Crystal record: CuInSnTe2Se2 (P1)

CuInSnTe2Se2 was derived from AgInSnTe4 (I-4; itself a constructed crystal) by replacing Ag by Cu, then replacing 50% of the Te by Se in an ordered pattern.

HSE06: hybrid DFT (VASP), gave the structure
r2SCAN: meta-GGA DFT (VASP), relaxed for itself

Computing times, on virtual CPUs of a shared Intel Xeon server
Method | k-points | One run
HSE06 (VASP) | 3×3×3 | 6.8 min on 16 CPUs
r2SCAN (VASP) | 6×6×6 | 5.6 min on 16 CPUs
revTPSS (VASP) | 6×6×6 | 17 min on 6 CPUs
revM06 (VASP) | 3×3×3 | 3.2 min on 16 CPUs
One run is the wall time to compute the 7-atom cell from scratch, at fixed geometry with those k-points, plus any analysis of its bands, orbitals and charges, which differs between methods. Semilocal runs correct the energies, forces and stresses of HSE06 (VASP) for a coarse k-mesh, and a single run's time leaves them out.

Spin-orbit coupling is left out of the properties listed below, though the crystal holds Te. The HSE06 k-mesh is coarse, which can put its gap about 0.05 eV off.

Property | Method and value
Band gap (eV) | HSE06 gives 1.13, r2SCAN gives 0.56
Formation energy (eV/atom) | HSE06 gives −0.406, r2SCAN gives −0.385
Volume per atom (Å³) | HSE06 gives 30.24, r2SCAN gives 30.00

In HSE06 the valence edge is mainly Te p and Se p. revM06 typically makes a semiconductor's gap 1.3 eV too wide. The hybrid revM06 in the program VASP disagrees on the band gap, giving 2.60 eV. PBEsol in the program VASP disagrees on the band gap, giving 0.19 eV.

At 0 K, the machine-learned potential PET-MAD-S 1.6+D3(BJ) finds no imaginary vibration in a supercell of 56 atoms. Its HSE06 energy of mixing from CuInSnTe4 and CuInSnSe4 in the I-4 structure is +7 meV/atom.

data_CuInSnTe2Se2
_symmetry_space_group_name_H-M 'P1'
_symmetry_Int_Tables_number 1
_cell_length_a 5.888
_cell_length_b 5.972
_cell_length_c 7.22
_cell_angle_alpha 112.69
_cell_angle_beta 113.22
_cell_angle_gamma 90.12
loop_
_atom_site_label
_atom_site_fract_x
_atom_site_fract_y
_atom_site_fract_z
Cu1 0.0014 0.0104 0.9966
In1 0.7344 0.2515 0.5007
Sn1 0.499 0.4892 0.0023
Se1 0.618 0.1102 0.7587
Te1 0.918 0.8618 0.2668
Te2 0.1339 0.6533 0.7289
Se2 0.3453 0.3735 0.2461